Relaxed structures from a DFT study of an adlayer of SiH on Ir(111)

They can include metastable forms and reference structures, such as a clean host or a free molecule. Learned potentials proposed many of the starting structures, and made any amorphous part.

A slab (H14Ir96Si14), relaxed in rev-vdW-DF2 with the first 64 atoms held:
124
Lattice="10.9144 0 0 -5.4572 9.4522 0 0 0 27.5" pbc="T T F"
Ir 1.364 0.788 6
Ir 4.093 0.788 6
Ir 6.822 0.788 6
Ir 9.55 0.788 6
Ir 0 3.151 6
Ir 2.729 3.151 6
Ir 5.457 3.151 6
Ir 8.186 3.151 6
Ir -1.364 5.514 6
Ir 1.364 5.514 6
Ir 4.093 5.514 6
Ir 6.822 5.514 6
Ir -2.729 7.877 6
Ir 0 7.877 6
Ir 2.729 7.877 6
Ir 5.457 7.877 6
Ir 0 0 8.228
Ir 2.729 0 8.228
Ir 5.457 0 8.228
Ir 8.186 0 8.228
Ir -1.364 2.363 8.228
Ir 1.364 2.363 8.228
Ir 4.093 2.363 8.228
Ir 6.822 2.363 8.228
Ir -2.729 4.726 8.228
Ir 0 4.726 8.228
Ir 2.729 4.726 8.228
Ir 5.457 4.726 8.228
Ir -4.093 7.089 8.228
Ir -1.364 7.089 8.228
Ir 1.364 7.089 8.228
Ir 4.093 7.089 8.228
Ir 0 1.575 10.456
Ir 2.729 1.575 10.456
Ir 5.457 1.575 10.456
Ir 8.186 1.575 10.456
Ir -1.364 3.938 10.456
Ir 1.364 3.938 10.456
Ir 4.093 3.938 10.456
Ir 6.822 3.938 10.456
Ir -2.729 6.301 10.456
Ir 0 6.301 10.456
Ir 2.729 6.301 10.456
Ir 5.457 6.301 10.456
Ir -4.093 8.665 10.456
Ir -1.364 8.665 10.456
Ir 1.364 8.665 10.456
Ir 4.093 8.665 10.456
Ir 1.364 0.788 12.684
Ir 4.093 0.788 12.684
Ir 6.822 0.788 12.684
Ir 9.55 0.788 12.684
Ir 0 3.151 12.684
Ir 2.729 3.151 12.684
Ir 5.457 3.151 12.684
Ir 8.186 3.151 12.684
Ir -1.364 5.514 12.684
Ir 1.364 5.514 12.684
Ir 4.093 5.514 12.684
Ir 6.822 5.514 12.684
Ir -2.729 7.877 12.684
Ir 0 7.877 12.684
Ir 2.729 7.877 12.684
Ir 5.457 7.877 12.684
Ir -1.36 7.087 14.835
Ir 5.468 0.005 14.902
Ir 1.35 2.348 14.859
Ir -1.363 2.368 14.914
Ir 4.1 2.375 14.908
Ir 6.819 2.364 14.896
Ir -0.001 4.715 14.884
Ir 2.743 4.729 14.906
Ir 5.449 4.723 14.928
Ir 8.184 4.711 14.913
Ir 1.375 7.1 14.902
Ir 4.089 7.086 14.895
Ir 6.813 7.089 14.913
Ir -5.448 9.446 14.916
Ir -2.735 9.447 14.885
Ir 2.721 9.448 14.893
Ir 2.693 1.554 17.062
Ir 8.258 1.6 17.125
Ir 1.345 3.889 17.056
Ir -2.649 6.33 17.087
Ir -0.032 6.295 17.093
Ir -1.371 8.607 17.097
Ir 4.163 8.698 17.127
Ir 5.453 1.559 17.285
Ir 4.064 3.902 17.326
Ir 6.896 3.975 17.281
Ir 2.734 6.274 17.289
Ir 5.533 6.326 17.264
Ir 1.36 8.641 17.298
Ir 0.042 1.584 17.369
Ir -1.314 3.942 17.428
Ir -4.049 8.679 17.43
Si 8.341 0.077 18.89
Si 6.971 2.335 18.92
Si 4.164 7.215 18.919
Si 3.894 2.155 18.997
Si 2.46 4.62 18.997
Si 5.501 4.745 18.978
Si 1.245 6.935 18.998
Si -0.177 9.39 18.997
Si 0.014 4.892 19.228
Si -2.604 4.99 19.175
Si -3.785 7.05 19.183
Si -2.564 9.367 19.225
Si 0.703 0.589 19.463
Si -0.494 2.657 19.46
H -1.204 5.619 20.063
H -2.555 7.939 20.066
H 9.277 2.203 20.336
H 5.197 9.275 20.337
H 8.253 0.024 20.383
H 6.815 2.318 20.404
H 4.059 2.555 20.436
H 8.102 4.165 20.422
H 2.883 4.558 20.437
H 4.069 7.088 20.402
H 6.293 7.282 20.418
H 1.418 7.351 20.429
H 0.275 9.323 20.427
H 5.395 4.676 20.469

A slab (H14Ir96Si14), relaxed in rev-vdW-DF2 with the first 64 atoms held:
124
Lattice="10.9144 0 0 -5.4572 9.4522 0 0 0 27.5" pbc="T T F"
Ir 1.364 0.788 6
Ir 4.093 0.788 6
Ir 6.822 0.788 6
Ir 9.55 0.788 6
Ir 0 3.151 6
Ir 2.729 3.151 6
Ir 5.457 3.151 6
Ir 8.186 3.151 6
Ir -1.364 5.514 6
Ir 1.364 5.514 6
Ir 4.093 5.514 6
Ir 6.822 5.514 6
Ir -2.729 7.877 6
Ir 0 7.877 6
Ir 2.729 7.877 6
Ir 5.457 7.877 6
Ir 0 0 8.228
Ir 2.729 0 8.228
Ir 5.457 0 8.228
Ir 8.186 0 8.228
Ir -1.364 2.363 8.228
Ir 1.364 2.363 8.228
Ir 4.093 2.363 8.228
Ir 6.822 2.363 8.228
Ir -2.729 4.726 8.228
Ir 0 4.726 8.228
Ir 2.729 4.726 8.228
Ir 5.457 4.726 8.228
Ir -4.093 7.089 8.228
Ir -1.364 7.089 8.228
Ir 1.364 7.089 8.228
Ir 4.093 7.089 8.228
Ir 0 1.575 10.456
Ir 2.729 1.575 10.456
Ir 5.457 1.575 10.456
Ir 8.186 1.575 10.456
Ir -1.364 3.938 10.456
Ir 1.364 3.938 10.456
Ir 4.093 3.938 10.456
Ir 6.822 3.938 10.456
Ir -2.729 6.301 10.456
Ir 0 6.301 10.456
Ir 2.729 6.301 10.456
Ir 5.457 6.301 10.456
Ir -4.093 8.665 10.456
Ir -1.364 8.665 10.456
Ir 1.364 8.665 10.456
Ir 4.093 8.665 10.456
Ir 1.364 0.788 12.684
Ir 4.093 0.788 12.684
Ir 6.822 0.788 12.684
Ir 9.55 0.788 12.684
Ir 0 3.151 12.684
Ir 2.729 3.151 12.684
Ir 5.457 3.151 12.684
Ir 8.186 3.151 12.684
Ir -1.364 5.514 12.684
Ir 1.364 5.514 12.684
Ir 4.093 5.514 12.684
Ir 6.822 5.514 12.684
Ir -2.729 7.877 12.684
Ir 0 7.877 12.684
Ir 2.729 7.877 12.684
Ir 5.457 7.877 12.684
Ir 0.015 0 14.924
Ir 2.713 0.006 14.907
Ir 5.446 0.006 14.882
Ir -1.35 2.374 14.909
Ir 1.37 2.365 14.924
Ir 4.088 2.369 14.925
Ir 6.824 2.364 14.863
Ir -2.721 4.72 14.887
Ir -0.002 4.715 14.906
Ir 2.73 4.715 14.91
Ir 5.452 4.72 14.906
Ir -4.087 7.099 14.895
Ir -1.362 7.085 14.868
Ir 1.353 7.104 14.886
Ir 4.093 7.085 14.851
Ir 2.731 9.445 14.878
Ir 8.178 1.565 17.094
Ir 6.851 3.894 17.133
Ir -2.664 6.289 17.107
Ir 2.729 6.344 17.066
Ir -1.321 8.627 17.118
Ir 5.568 1.573 17.155
Ir 5.483 6.304 17.188
Ir 0.051 6.367 17.194
Ir 4.107 8.609 17.185
Ir 0.002 1.535 17.3
Ir 2.801 1.556 17.31
Ir -1.364 3.913 17.335
Ir 1.42 3.986 17.276
Ir 1.407 8.69 17.285
Ir 4.159 3.942 17.383
Ir -4.074 8.623 17.408
Si 0.027 4.868 18.944
Si 9.387 2.147 19.025
Si 4.307 2.218 19.039
Si 1.377 2.393 18.958
Si 8.07 4.755 19.006
Si 2.854 5.011 19.025
Si -2.504 9.359 18.996
Si 5.643 4.808 19.075
Si -3.931 6.875 19.052
Si 4.003 7.07 19.08
Si -0.431 7.609 19.133
Si 2.862 9.433 19.079
Si 5.354 9.395 19.156
Si 5.802 0.3 19.257
H 2.885 8.081 20.03
H 4.998 7.891 20.073
H 6.986 0.674 20.235
H -1.271 7.099 20.285
H 0.623 0.361 20.419
H 1.418 2.51 20.442
H -2.461 4.526 20.446
H 2.501 4.649 20.44
H 0.014 4.791 20.437
H -1.397 2.588 20.453
H 4.04 2.598 20.465
H 5.392 4.416 20.507
H -3.794 7.348 20.477
H -2.617 9.367 20.483

A slab (H14Ir96Si14), relaxed in rev-vdW-DF2 with the first 64 atoms held:
124
Lattice="10.9144 0 0 -5.4572 9.4522 0 0 0 27.5" pbc="T T F"
Ir 1.364 0.788 6
Ir 4.093 0.788 6
Ir 6.822 0.788 6
Ir 9.55 0.788 6
Ir 0 3.151 6
Ir 2.729 3.151 6
Ir 5.457 3.151 6
Ir 8.186 3.151 6
Ir -1.364 5.514 6
Ir 1.364 5.514 6
Ir 4.093 5.514 6
Ir 6.822 5.514 6
Ir -2.729 7.877 6
Ir 0 7.877 6
Ir 2.729 7.877 6
Ir 5.457 7.877 6
Ir 0 0 8.228
Ir 2.729 0 8.228
Ir 5.457 0 8.228
Ir 8.186 0 8.228
Ir -1.364 2.363 8.228
Ir 1.364 2.363 8.228
Ir 4.093 2.363 8.228
Ir 6.822 2.363 8.228
Ir -2.729 4.726 8.228
Ir 0 4.726 8.228
Ir 2.729 4.726 8.228
Ir 5.457 4.726 8.228
Ir -4.093 7.089 8.228
Ir -1.364 7.089 8.228
Ir 1.364 7.089 8.228
Ir 4.093 7.089 8.228
Ir 0 1.575 10.456
Ir 2.729 1.575 10.456
Ir 5.457 1.575 10.456
Ir 8.186 1.575 10.456
Ir -1.364 3.938 10.456
Ir 1.364 3.938 10.456
Ir 4.093 3.938 10.456
Ir 6.822 3.938 10.456
Ir -2.729 6.301 10.456
Ir 0 6.301 10.456
Ir 2.729 6.301 10.456
Ir 5.457 6.301 10.456
Ir -4.093 8.665 10.456
Ir -1.364 8.665 10.456
Ir 1.364 8.665 10.456
Ir 4.093 8.665 10.456
Ir 1.364 0.788 12.684
Ir 4.093 0.788 12.684
Ir 6.822 0.788 12.684
Ir 9.55 0.788 12.684
Ir 0 3.151 12.684
Ir 2.729 3.151 12.684
Ir 5.457 3.151 12.684
Ir 8.186 3.151 12.684
Ir -1.364 5.514 12.684
Ir 1.364 5.514 12.684
Ir 4.093 5.514 12.684
Ir 6.822 5.514 12.684
Ir -2.729 7.877 12.684
Ir 0 7.877 12.684
Ir 2.729 7.877 12.684
Ir 5.457 7.877 12.684
Ir 1.368 2.372 14.846
Ir 4.11 2.359 14.889
Ir 6.825 2.369 14.901
Ir 9.538 2.368 14.899
Ir -2.73 4.729 14.927
Ir -0.007 4.735 14.919
Ir 2.744 4.718 14.875
Ir 5.471 4.73 14.922
Ir -1.368 7.081 14.905
Ir 1.358 7.083 14.885
Ir 4.099 7.086 14.906
Ir 6.815 7.087 14.923
Ir -2.739 9.438 14.881
Ir 2.73 9.449 14.888
Ir 5.461 9.442 14.881
Ir -0.008 9.451 14.886
Ir 0.047 1.606 17.045
Ir 2.703 1.628 17.113
Ir 1.408 3.921 17.128
Ir 2.719 6.251 17.106
Ir 1.339 8.692 17.123
Ir 5.452 1.527 17.194
Ir 8.209 1.545 17.227
Ir 4.034 3.907 17.203
Ir -1.32 8.73 17.161
Ir 6.803 3.899 17.332
Ir -2.699 6.313 17.274
Ir 0.059 6.282 17.308
Ir 5.411 6.271 17.324
Ir -4.087 8.718 17.285
Ir 4.114 8.66 17.265
Ir -1.302 3.898 17.354
Si 2.861 0.186 18.932
Si -1.272 7.249 18.935
Si -0.068 0.221 19.003
Si 5.291 4.583 19
Si -2.682 4.738 19.008
Si -4.101 7.126 18.962
Si 3.839 7.078 19.04
Si 1.479 7.218 19.012
Si 2.654 9.354 19.02
Si -1.151 2.275 19.122
Si 7.003 2.337 19.095
Si 3.18 2.817 19.134
Si 0.293 4.441 19.059
Si 5.025 1.464 19.678
H 0.052 3.01 19.992
H 8.46 2.619 20.129
H 2.386 3.227 20.342
H 2.551 0.026 20.395
H 0.227 5.11 20.404
H 0.976 7.11 20.432
H -1.322 7.154 20.428
H -5.22 9.23 20.407
H 8.067 0.328 20.465
H 5.382 4.749 20.482
H -2.665 4.909 20.491
H 4.316 6.897 20.456
H -4.09 7.119 20.456
H 5.242 0.345 20.665

A slab (H16Ir96Si16), relaxed in rev-vdW-DF2 with the first 64 atoms held:
128
Lattice="10.9144 0 0 -5.4572 9.4522 0 0 0 27.5" pbc="T T F"
Ir 1.364 0.788 6
Ir 4.093 0.788 6
Ir 6.822 0.788 6
Ir 9.55 0.788 6
Ir 0 3.151 6
Ir 2.729 3.151 6
Ir 5.457 3.151 6
Ir 8.186 3.151 6
Ir -1.364 5.514 6
Ir 1.364 5.514 6
Ir 4.093 5.514 6
Ir 6.822 5.514 6
Ir -2.729 7.877 6
Ir 0 7.877 6
Ir 2.729 7.877 6
Ir 5.457 7.877 6
Ir 0 0 8.228
Ir 2.729 0 8.228
Ir 5.457 0 8.228
Ir 8.186 0 8.228
Ir -1.364 2.363 8.228
Ir 1.364 2.363 8.228
Ir 4.093 2.363 8.228
Ir 6.822 2.363 8.228
Ir -2.729 4.726 8.228
Ir 0 4.726 8.228
Ir 2.729 4.726 8.228
Ir 5.457 4.726 8.228
Ir -4.093 7.089 8.228
Ir -1.364 7.089 8.228
Ir 1.364 7.089 8.228
Ir 4.093 7.089 8.228
Ir 0 1.575 10.456
Ir 2.729 1.575 10.456
Ir 5.457 1.575 10.456
Ir 8.186 1.575 10.456
Ir -1.364 3.938 10.456
Ir 1.364 3.938 10.456
Ir 4.093 3.938 10.456
Ir 6.822 3.938 10.456
Ir -2.729 6.301 10.456
Ir 0 6.301 10.456
Ir 2.729 6.301 10.456
Ir 5.457 6.301 10.456
Ir -4.093 8.665 10.456
Ir -1.364 8.665 10.456
Ir 1.364 8.665 10.456
Ir 4.093 8.665 10.456
Ir 1.364 0.788 12.684
Ir 4.093 0.788 12.684
Ir 6.822 0.788 12.684
Ir 9.55 0.788 12.684
Ir 0 3.151 12.684
Ir 2.729 3.151 12.684
Ir 5.457 3.151 12.684
Ir 8.186 3.151 12.684
Ir -1.364 5.514 12.684
Ir 1.364 5.514 12.684
Ir 4.093 5.514 12.684
Ir 6.822 5.514 12.684
Ir -2.729 7.877 12.684
Ir 0 7.877 12.684
Ir 2.729 7.877 12.684
Ir 5.457 7.877 12.684
Ir 2.734 0.001 14.905
Ir 8.185 0.001 14.892
Ir 9.554 2.341 14.869
Ir 1.369 2.357 14.903
Ir 4.078 2.369 14.884
Ir 6.839 2.372 14.878
Ir 0.014 4.737 14.875
Ir 2.733 4.73 14.886
Ir 5.461 4.723 14.893
Ir 8.175 4.736 14.867
Ir -1.366 7.094 14.906
Ir 1.371 7.085 14.89
Ir 4.089 7.086 14.92
Ir 6.819 7.09 14.904
Ir -5.455 9.449 14.902
Ir -0.001 9.429 14.882
Ir 5.474 1.559 17.036
Ir -1.326 3.935 17.024
Ir 1.353 3.937 17.219
Ir 4.13 3.883 17.245
Ir 5.489 6.242 17.245
Ir 0.013 6.251 17.246
Ir -4.026 8.677 17.225
Ir 1.359 8.69 17.246
Ir 4.079 8.684 17.242
Ir -0.014 1.552 17.278
Ir 2.748 1.595 17.314
Ir 8.203 1.619 17.277
Ir 6.885 3.894 17.272
Ir -2.738 6.264 17.265
Ir 2.783 6.311 17.262
Ir -1.314 8.632 17.319
Si 2.744 4.705 18.951
Si 1.38 7.082 18.957
Si 6.717 7.176 19.041
Si 5.497 9.29 19.041
Si 2.972 0.116 19.085
Si 8.007 0.137 19.059
Si -1.339 2.54 19.136
Si 1.165 2.47 19.058
Si 5.504 4.478 19.053
Si -2.554 4.626 19.138
Si -1.366 6.829 19.062
Si 4.294 7.186 19.06
Si 5.465 0.153 19.192
Si 4.251 2.255 19.182
Si 6.675 2.255 19.183
Si -0.146 4.619 19.188
H 9.444 1.719 20.401
H 3.572 2.743 20.445
H 2.854 4.837 20.428
H 7.57 4.93 20.394
H 0.647 5.082 20.399
H 1.54 7.1 20.435
H 0.076 8.754 20.443
H 0.133 0.306 20.459
H 1.498 2.229 20.494
H 7.371 2.671 20.466
H 5.287 4.924 20.463
H 3.823 6.912 20.456
H -3.736 7.031 20.458
H -1.376 7.231 20.5
H 2.85 9.185 20.467
H -2.897 9.335 20.503

A slab (H16Ir96Si16), relaxed in rev-vdW-DF2 with the first 64 atoms held:
128
Lattice="10.9144 0 0 -5.4572 9.4522 0 0 0 27.5" pbc="T T F"
Ir 1.364 0.788 6
Ir 4.093 0.788 6
Ir 6.822 0.788 6
Ir 9.55 0.788 6
Ir 0 3.151 6
Ir 2.729 3.151 6
Ir 5.457 3.151 6
Ir 8.186 3.151 6
Ir -1.364 5.514 6
Ir 1.364 5.514 6
Ir 4.093 5.514 6
Ir 6.822 5.514 6
Ir -2.729 7.877 6
Ir 0 7.877 6
Ir 2.729 7.877 6
Ir 5.457 7.877 6
Ir 0 0 8.228
Ir 2.729 0 8.228
Ir 5.457 0 8.228
Ir 8.186 0 8.228
Ir -1.364 2.363 8.228
Ir 1.364 2.363 8.228
Ir 4.093 2.363 8.228
Ir 6.822 2.363 8.228
Ir -2.729 4.726 8.228
Ir 0 4.726 8.228
Ir 2.729 4.726 8.228
Ir 5.457 4.726 8.228
Ir -4.093 7.089 8.228
Ir -1.364 7.089 8.228
Ir 1.364 7.089 8.228
Ir 4.093 7.089 8.228
Ir 0 1.575 10.456
Ir 2.729 1.575 10.456
Ir 5.457 1.575 10.456
Ir 8.186 1.575 10.456
Ir -1.364 3.938 10.456
Ir 1.364 3.938 10.456
Ir 4.093 3.938 10.456
Ir 6.822 3.938 10.456
Ir -2.729 6.301 10.456
Ir 0 6.301 10.456
Ir 2.729 6.301 10.456
Ir 5.457 6.301 10.456
Ir -4.093 8.665 10.456
Ir -1.364 8.665 10.456
Ir 1.364 8.665 10.456
Ir 4.093 8.665 10.456
Ir 1.364 0.788 12.684
Ir 4.093 0.788 12.684
Ir 6.822 0.788 12.684
Ir 9.55 0.788 12.684
Ir 0 3.151 12.684
Ir 2.729 3.151 12.684
Ir 5.457 3.151 12.684
Ir 8.186 3.151 12.684
Ir -1.364 5.514 12.684
Ir 1.364 5.514 12.684
Ir 4.093 5.514 12.684
Ir 6.822 5.514 12.684
Ir -2.729 7.877 12.684
Ir 0 7.877 12.684
Ir 2.729 7.877 12.684
Ir 5.457 7.877 12.684
Ir 2.736 0.001 14.905
Ir 9.558 2.348 14.857
Ir 1.372 2.363 14.9
Ir 4.088 2.367 14.888
Ir 6.84 2.367 14.856
Ir -2.736 4.738 14.852
Ir 0.01 4.737 14.897
Ir 2.734 4.726 14.905
Ir 5.457 4.721 14.894
Ir -1.36 7.095 14.905
Ir 1.37 7.087 14.913
Ir 4.087 7.083 14.923
Ir 6.815 7.093 14.892
Ir -5.454 9.445 14.896
Ir 0.006 9.435 14.893
Ir 2.731 9.448 14.897
Ir 5.498 1.573 17.069
Ir -1.358 3.916 17.072
Ir 0.008 1.53 17.229
Ir 8.219 1.608 17.222
Ir 6.879 3.906 17.192
Ir -2.752 6.279 17.207
Ir -4.031 8.669 17.235
Ir 2.759 1.596 17.287
Ir 1.349 3.935 17.257
Ir 4.157 3.889 17.294
Ir -0.002 6.245 17.291
Ir 5.485 6.234 17.267
Ir 2.78 6.308 17.285
Ir -1.312 8.629 17.305
Ir 1.37 8.701 17.298
Ir 4.076 8.679 17.255
Si 1.225 2.413 19.031
Si 2.759 4.695 18.964
Si -1.422 6.858 19.049
Si 1.376 7.082 18.969
Si 5.49 9.281 19.049
Si 2.937 0.1 19.061
Si 7.995 0.233 19.105
Si 4.239 2.241 19.148
Si -1.264 2.439 19.061
Si 5.615 4.511 19.119
Si -2.629 4.679 19.07
Si 4.292 7.189 19.083
Si 6.71 7.172 19.06
Si 5.427 0.159 19.163
Si 6.716 2.311 19.167
Si -0.187 4.574 19.162
H 8.11 3.225 19.959
H 7.079 5.058 20.074
H 9.392 1.574 20.29
H 2.711 4.817 20.445
H 4.928 4.901 20.402
H 0.48 5.006 20.449
H -3.622 7.138 20.442
H 0.197 0.321 20.455
H 1.543 2.281 20.484
H 3.676 2.76 20.453
H 3.767 6.946 20.465
H 1.468 7.054 20.452
H -1.268 7.217 20.489
H 0.104 8.842 20.46
H 2.796 9.103 20.459
H -2.879 9.352 20.498

A slab (H16Ir96Si16), relaxed in rev-vdW-DF2 with the first 64 atoms held:
128
Lattice="10.9144 0 0 -5.4572 9.4522 0 0 0 27.5" pbc="T T F"
Ir 1.364 0.788 6
Ir 4.093 0.788 6
Ir 6.822 0.788 6
Ir 9.55 0.788 6
Ir 0 3.151 6
Ir 2.729 3.151 6
Ir 5.457 3.151 6
Ir 8.186 3.151 6
Ir -1.364 5.514 6
Ir 1.364 5.514 6
Ir 4.093 5.514 6
Ir 6.822 5.514 6
Ir -2.729 7.877 6
Ir 0 7.877 6
Ir 2.729 7.877 6
Ir 5.457 7.877 6
Ir 0 0 8.228
Ir 2.729 0 8.228
Ir 5.457 0 8.228
Ir 8.186 0 8.228
Ir -1.364 2.363 8.228
Ir 1.364 2.363 8.228
Ir 4.093 2.363 8.228
Ir 6.822 2.363 8.228
Ir -2.729 4.726 8.228
Ir 0 4.726 8.228
Ir 2.729 4.726 8.228
Ir 5.457 4.726 8.228
Ir -4.093 7.089 8.228
Ir -1.364 7.089 8.228
Ir 1.364 7.089 8.228
Ir 4.093 7.089 8.228
Ir 0 1.575 10.456
Ir 2.729 1.575 10.456
Ir 5.457 1.575 10.456
Ir 8.186 1.575 10.456
Ir -1.364 3.938 10.456
Ir 1.364 3.938 10.456
Ir 4.093 3.938 10.456
Ir 6.822 3.938 10.456
Ir -2.729 6.301 10.456
Ir 0 6.301 10.456
Ir 2.729 6.301 10.456
Ir 5.457 6.301 10.456
Ir -4.093 8.665 10.456
Ir -1.364 8.665 10.456
Ir 1.364 8.665 10.456
Ir 4.093 8.665 10.456
Ir 1.364 0.788 12.684
Ir 4.093 0.788 12.684
Ir 6.822 0.788 12.684
Ir 9.55 0.788 12.684
Ir 0 3.151 12.684
Ir 2.729 3.151 12.684
Ir 5.457 3.151 12.684
Ir 8.186 3.151 12.684
Ir -1.364 5.514 12.684
Ir 1.364 5.514 12.684
Ir 4.093 5.514 12.684
Ir 6.822 5.514 12.684
Ir -2.729 7.877 12.684
Ir 0 7.877 12.684
Ir 2.729 7.877 12.684
Ir 5.457 7.877 12.684
Ir 4.094 2.362 14.814
Ir -1.357 2.358 14.875
Ir 1.362 2.371 14.899
Ir 6.843 2.374 14.884
Ir 0.012 4.719 14.919
Ir 2.721 4.724 14.9
Ir 5.473 4.715 14.89
Ir 8.185 4.72 14.911
Ir -4.09 7.087 14.87
Ir -1.359 7.092 14.911
Ir 1.372 7.085 14.875
Ir 4.099 7.087 14.918
Ir -5.453 9.448 14.918
Ir -2.712 9.443 14.89
Ir 0.001 9.427 14.884
Ir 2.737 9.447 14.906
Ir 5.442 1.583 17.026
Ir 2.785 1.592 17.119
Ir 4.107 3.88 17.122
Ir 0.058 1.539 17.246
Ir 8.144 1.587 17.215
Ir -1.351 3.927 17.203
Ir 5.484 6.243 17.201
Ir -2.752 6.314 17.2
Ir 0.016 6.295 17.204
Ir 2.789 6.267 17.247
Ir -4.03 8.669 17.201
Ir 1.332 8.694 17.216
Ir 4.099 8.66 17.346
Ir 6.808 3.92 17.431
Ir -1.357 8.684 17.431
Ir 1.402 3.916 17.459
Si 9.559 2.314 18.923
Si 1.413 7.106 18.924
Si 8.028 0.091 19.023
Si 1.432 2.182 19.139
Si -2.582 4.828 19.072
Si -0.128 4.799 19.086
Si 2.92 4.753 19.141
Si -1.38 6.911 19.072
Si 4.245 7.039 19.11
Si 6.647 7.189 19.076
Si -5.339 9.344 19.109
Si 2.767 0.224 19.197
Si 5.439 0.222 19.183
Si 4.172 2.318 19.154
Si 6.619 2.27 19.186
Si 5.283 4.583 19.198
H 3.046 2.977 20.094
H 9.493 2.398 20.407
H -3.656 6.839 20.401
H 1.302 7.121 20.407
H 10.62 0.279 20.505
H 0.885 2.587 20.485
H 7.237 2.635 20.514
H 8.015 4.532 20.504
H 0.181 4.623 20.541
H 5.934 4.884 20.526
H 2.293 5.037 20.484
H 3.701 7.204 20.505
H -1.279 7.336 20.504
H -2.625 8.967 20.528
H -0.028 8.959 20.512
H 2.793 9.416 20.497

A slab (H16Ir96Si16), relaxed in rev-vdW-DF2 with the first 64 atoms held:
128
Lattice="10.9144 0 0 -5.4572 9.4522 0 0 0 27.5" pbc="T T F"
Ir 1.364 0.788 6
Ir 4.093 0.788 6
Ir 6.822 0.788 6
Ir 9.55 0.788 6
Ir 0 3.151 6
Ir 2.729 3.151 6
Ir 5.457 3.151 6
Ir 8.186 3.151 6
Ir -1.364 5.514 6
Ir 1.364 5.514 6
Ir 4.093 5.514 6
Ir 6.822 5.514 6
Ir -2.729 7.877 6
Ir 0 7.877 6
Ir 2.729 7.877 6
Ir 5.457 7.877 6
Ir 0 0 8.228
Ir 2.729 0 8.228
Ir 5.457 0 8.228
Ir 8.186 0 8.228
Ir -1.364 2.363 8.228
Ir 1.364 2.363 8.228
Ir 4.093 2.363 8.228
Ir 6.822 2.363 8.228
Ir -2.729 4.726 8.228
Ir 0 4.726 8.228
Ir 2.729 4.726 8.228
Ir 5.457 4.726 8.228
Ir -4.093 7.089 8.228
Ir -1.364 7.089 8.228
Ir 1.364 7.089 8.228
Ir 4.093 7.089 8.228
Ir 0 1.575 10.456
Ir 2.729 1.575 10.456
Ir 5.457 1.575 10.456
Ir 8.186 1.575 10.456
Ir -1.364 3.938 10.456
Ir 1.364 3.938 10.456
Ir 4.093 3.938 10.456
Ir 6.822 3.938 10.456
Ir -2.729 6.301 10.456
Ir 0 6.301 10.456
Ir 2.729 6.301 10.456
Ir 5.457 6.301 10.456
Ir -4.093 8.665 10.456
Ir -1.364 8.665 10.456
Ir 1.364 8.665 10.456
Ir 4.093 8.665 10.456
Ir 1.364 0.788 12.684
Ir 4.093 0.788 12.684
Ir 6.822 0.788 12.684
Ir 9.55 0.788 12.684
Ir 0 3.151 12.684
Ir 2.729 3.151 12.684
Ir 5.457 3.151 12.684
Ir 8.186 3.151 12.684
Ir -1.364 5.514 12.684
Ir 1.364 5.514 12.684
Ir 4.093 5.514 12.684
Ir 6.822 5.514 12.684
Ir -2.729 7.877 12.684
Ir 0 7.877 12.684
Ir 2.729 7.877 12.684
Ir 5.457 7.877 12.684
Ir 2.744 0.01 14.872
Ir 5.458 0.003 14.933
Ir 8.195 0.001 14.922
Ir 6.82 2.343 14.875
Ir 1.373 2.369 14.913
Ir 4.085 2.368 14.925
Ir 9.55 2.352 14.908
Ir -2.726 4.734 14.862
Ir -0.011 4.733 14.915
Ir 2.731 4.721 14.857
Ir 5.458 4.737 14.88
Ir -1.368 7.082 14.921
Ir 1.351 7.097 14.881
Ir 4.105 7.09 14.882
Ir 6.809 7.078 14.882
Ir 5.455 9.449 14.864
Ir 6.86 3.912 17.012
Ir 2.742 6.271 17.012
Ir -4.068 8.666 17.016
Ir 0.042 1.538 17.239
Ir -1.366 3.921 17.233
Ir 1.403 3.948 17.245
Ir 2.739 1.591 17.335
Ir 5.444 1.564 17.283
Ir 8.241 1.556 17.341
Ir 4.179 3.948 17.263
Ir -2.765 6.324 17.278
Ir 0.006 6.259 17.333
Ir -1.325 8.616 17.273
Ir 4.109 8.574 17.296
Ir 1.41 8.681 17.268
Ir 5.482 6.285 17.445
Si 0.019 3.139 18.942
Si 3.893 0.609 19.094
Si 9.778 0.626 19.072
Si 6.798 1.065 19.103
Si 2.79 3.42 19.075
Si -1.595 5.397 19.065
Si 0.26 7.776 19.081
Si -2.831 7.962 19.148
Si 1.406 0.584 19.192
Si 5.61 3.209 19.163
Si 8.028 3.214 19.181
Si 6.828 5.308 19.221
Si 1.535 5.631 19.181
Si 3.942 5.605 19.204
Si 2.714 7.732 19.166
Si 5.627 7.965 19.214
H 4.796 2.921 20.41
H 0.025 3.156 20.423
H -2.205 7.404 20.41
H 2.872 8.568 20.421
H 6.756 0.566 20.508
H 4.315 0.836 20.508
H 9.529 0.994 20.497
H 1.327 1.364 20.486
H 8.748 2.904 20.476
H 2.552 2.998 20.487
H 0.917 5.177 20.485
H -1.137 5.431 20.485
H -0.138 8.029 20.498
H 4.566 5.318 20.553
H 6.803 6.03 20.551
H 5.041 7.574 20.552
